Relaxed crystal structures

Ti4NbN5 (I4/mmm), relaxed in r2SCAN:
{"group": "I4/mmm", "cell": {"a": 3.026, "c": 21.33}, "sites": [["Nb", "2a", 0, 0, 0], ["Ti", "4e", 0, 0, 0.2007], ["Ti", "4e", 0, 0, 0.398], ["N", "2b", 0, 0, 0.5], ["N", "4e", 0, 0, 0.1026], ["N", "4e", 0, 0, 0.2995]]}

CrTi4N5 (I4/mmm), relaxed in r2SCAN:
{"group": "I4/mmm", "cell": {"a": 2.986, "c": 21.025}, "sites": [["Cr", "2a", 0, 0, 0], ["Ti", "4e", 0, 0, 0.2008], ["Ti", "4e", 0, 0, 0.4017], ["N", "2b", 0, 0, 0.5], ["N", "4e", 0, 0, 0.0986], ["N", "4e", 0, 0, 0.3009]]}

Sc4Ti15WN20 (P4/m), relaxed in r2SCAN:
{"group": "P4/m", "cell": {"a": 9.585, "c": 4.279}, "sites": [["W", "1a", 0, 0, 0], ["Ti", "1c", 0.5, 0.5, 0], ["Ti", "4j", 0.1976, 0.3997, 0], ["Ti", "4j", 0.2983, 0.0977, 0], ["Ti", "4k", 0.0995, 0.1985, 0.5], ["Ti", "2f", 0, 0.5, 0.5], ["Sc", "4k", 0.399, 0.2973, 0.5], ["N", "1b", 0, 0, 0.5], ["N", "1d", 0.5, 0.5, 0.5], ["N", "4k", 0.194, 0.3968, 0.5], ["N", "4k", 0.2978, 0.0944, 0.5], ["N", "4j", 0.101, 0.2009, 0], ["N", "2e", 0, 0.5, 0], ["N", "4j", 0.4001, 0.2979, 0]]}

Sc8Ti31RuN40 (P4/m), relaxed in r2SCAN:
{"group": "P4/m", "cell": {"a": 13.532, "c": 4.291}, "sites": [["Ru", "1a", 0, 0, 0], ["Ti", "1c", 0.5, 0.5, 0], ["Ti", "2e", 0, 0.5, 0], ["Ti", "4j", 0.1962, 0.0965, 0], ["Ti", "4j", 0.0992, 0.3046, 0], ["Sc", "4j", 0.4009, 0.1988, 0], ["Ti", "4j", 0.3013, 0.4018, 0], ["Ti", "4k", 0.0494, 0.1463, 0.5], ["Ti", "4k", 0.349, 0.0475, 0.5], ["Sc", "4k", 0.2488, 0.2496, 0.5], ["Ti", "4k", 0.1484, 0.4491, 0.5], ["Ti", "4k", 0.4506, 0.3532, 0.5], ["N", "1b", 0, 0, 0.5], ["N", "1d", 0.5, 0.5, 0.5], ["N", "2f", 0, 0.5, 0.5], ["N", "4k", 0.1988, 0.0961, 0.5], ["N", "4k", 0.097, 0.2994, 0.5], ["N", "4k", 0.4031, 0.1994, 0.5], ["N", "4k", 0.3, 0.4029, 0.5], ["N", "4j", 0.0508, 0.1513, 0], ["N", "4j", 0.3478, 0.0473, 0], ["N", "4j", 0.2461, 0.2505, 0], ["N", "4j", 0.1492, 0.4476, 0], ["N", "4j", 0.4506, 0.3527, 0]]}

Sc8RhTi31N40 (P4/m), relaxed in r2SCAN:
{"group": "P4/m", "cell": {"a": 13.538, "c": 4.292}, "sites": [["Rh", "1a", 0, 0, 0], ["Ti", "1c", 0.5, 0.5, 0], ["Ti", "2e", 0, 0.5, 0], ["Ti", "4j", 0.1978, 0.097, 0], ["Ti", "4j", 0.0995, 0.3049, 0], ["Sc", "4j", 0.4011, 0.1989, 0], ["Ti", "4j", 0.3012, 0.4018, 0], ["Ti", "4k", 0.0497, 0.1475, 0.5], ["Ti", "4k", 0.3488, 0.0477, 0.5], ["Sc", "4k", 0.249, 0.2497, 0.5], ["Ti", "4k", 0.1485, 0.449, 0.5], ["Ti", "4k", 0.4506, 0.3534, 0.5], ["N", "1b", 0, 0, 0.5], ["N", "1d", 0.5, 0.5, 0.5], ["N", "2f", 0, 0.5, 0.5], ["N", "4k", 0.1992, 0.0963, 0.5], ["N", "4k", 0.0971, 0.2995, 0.5], ["N", "4k", 0.4033, 0.1994, 0.5], ["N", "4k", 0.3, 0.403, 0.5], ["N", "4j", 0.0505, 0.1506, 0], ["N", "4j", 0.3481, 0.0473, 0], ["N", "4j", 0.2463, 0.2506, 0], ["N", "4j", 0.1493, 0.4476, 0], ["N", "4j", 0.4507, 0.3528, 0]]}

Sc8RhTi31N40 (P4/m), no spin, relaxed in r2SCAN:
{"group": "P4/m", "cell": {"a": 13.526, "c": 4.296}, "sites": [["Rh", "1a", 0, 0, 0], ["Ti", "1c", 0.5, 0.5, 0], ["Ti", "2e", 0, 0.5, 0], ["Ti", "4j", 0.2004, 0.0991, 0], ["Sc", "4j", 0.0996, 0.3027, 0], ["Ti", "4j", 0.4023, 0.2002, 0], ["Ti", "4j", 0.3024, 0.4027, 0], ["Ti", "4k", 0.0486, 0.1457, 0.5], ["Ti", "4k", 0.3501, 0.0512, 0.5], ["Sc", "4k", 0.2504, 0.2503, 0.5], ["Ti", "4k", 0.1491, 0.453, 0.5], ["Ti", "4k", 0.4502, 0.3515, 0.5], ["N", "1b", 0, 0, 0.5], ["N", "1d", 0.5, 0.5, 0.5], ["N", "2f", 0, 0.5, 0.5], ["N", "4k", 0.1996, 0.0974, 0.5], ["N", "4k", 0.0958, 0.3, 0.5], ["N", "4k", 0.4027, 0.2005, 0.5], ["N", "4k", 0.3005, 0.4037, 0.5], ["N", "4j", 0.0496, 0.1491, 0], ["N", "4j", 0.3508, 0.0531, 0], ["N", "4j", 0.2526, 0.2491, 0], ["N", "4j", 0.1513, 0.4527, 0], ["N", "4j", 0.45, 0.3513, 0]]}

Mg8RhTi31N40 (P4/m), relaxed in r2SCAN:
{"group": "P4/m", "cell": {"a": 13.398, "c": 4.243}, "sites": [["Rh", "1a", 0, 0, 0], ["Ti", "1c", 0.5, 0.5, 0], ["Ti", "2e", 0, 0.5, 0], ["Ti", "4j", 0.1982, 0.0985, 0], ["Mg", "4j", 0.1023, 0.3018, 0], ["Ti", "4j", 0.4012, 0.2042, 0], ["Mg", "4j", 0.2983, 0.3991, 0], ["Ti", "4k", 0.0494, 0.15, 0.5], ["Ti", "4k", 0.3497, 0.0486, 0.5], ["Ti", "4k", 0.251, 0.2493, 0.5], ["Ti", "4k", 0.1502, 0.4517, 0.5], ["Ti", "4k", 0.45, 0.3505, 0.5], ["N", "1b", 0, 0, 0.5], ["N", "1d", 0.5, 0.5, 0.5], ["N", "2f", 0, 0.5, 0.5], ["N", "4k", 0.2001, 0.1, 0.5], ["N", "4k", 0.0993, 0.2993, 0.5], ["N", "4k", 0.3998, 0.1999, 0.5], ["N", "4k", 0.2999, 0.3997, 0.5], ["N", "4j", 0.0511, 0.1504, 0], ["N", "4j", 0.3504, 0.0521, 0], ["N", "4j", 0.2511, 0.2456, 0], ["N", "4j", 0.1481, 0.4533, 0], ["N", "4j", 0.4501, 0.3504, 0]]}

Mg4Ti15ReN20 (P4/m), relaxed in r2SCAN:
{"group": "P4/m", "cell": {"a": 9.473, "c": 4.229}, "sites": [["Re", "1a", 0, 0, 0], ["Ti", "1c", 0.5, 0.5, 0], ["Mg", "4j", 0.201, 0.4014, 0], ["Ti", "4j", 0.2988, 0.0989, 0], ["Ti", "4k", 0.1011, 0.2044, 0.5], ["Ti", "2f", 0, 0.5, 0.5], ["Ti", "4k", 0.4014, 0.2978, 0.5], ["N", "1b", 0, 0, 0.5], ["N", "1d", 0.5, 0.5, 0.5], ["N", "4k", 0.2006, 0.3997, 0.5], ["N", "4k", 0.2974, 0.0992, 0.5], ["N", "4j", 0.1019, 0.2029, 0], ["N", "2e", 0, 0.5, 0], ["N", "4j", 0.4003, 0.3004, 0]]}

Mg4Ti15ReN20 (P2/m), relaxed in r2SCAN:
{"group": "P2/m", "cell": {"a": 9.496, "b": 4.228, "c": 9.475, "beta": 89.76}, "sites": [["Re", "1a", 0, 0, 0], ["Ti", "1g", 0.5, 0, 0.5], ["Mg", "2m", 0.2021, 0, 0.3994], ["Ti", "2m", 0.601, 0, 0.1939], ["Mg", "2m", 0.2997, 0, 0.1046], ["Ti", "2m", 0.904, 0, 0.3005], ["Ti", "2n", 0.1012, 0.5, 0.2031], ["Ti", "2n", 0.7963, 0.5, 0.0965], ["Ti", "1f", 0, 0.5, 0.5], ["Ti", "1e", 0.5, 0.5, 0], ["Ti", "2n", 0.4028, 0.5, 0.3013], ["Ti", "2n", 0.7038, 0.5, 0.4011], ["N", "1b", 0, 0.5, 0], ["N", "1h", 0.5, 0.5, 0.5], ["N", "2n", 0.2012, 0.5, 0.4005], ["N", "2n", 0.601, 0.5, 0.2009], ["N", "2n", 0.2986, 0.5, 0.0993], ["N", "2n", 0.901, 0.5, 0.2956], ["N", "2m", 0.0995, 0, 0.2035], ["N", "2m", 0.7981, 0, 0.1022], ["N", "1c", 0, 0, 0.5], ["N", "1d", 0.5, 0, 0], ["N", "2m", 0.4074, 0, 0.3011], ["N", "2m", 0.6977, 0, 0.3979]]}
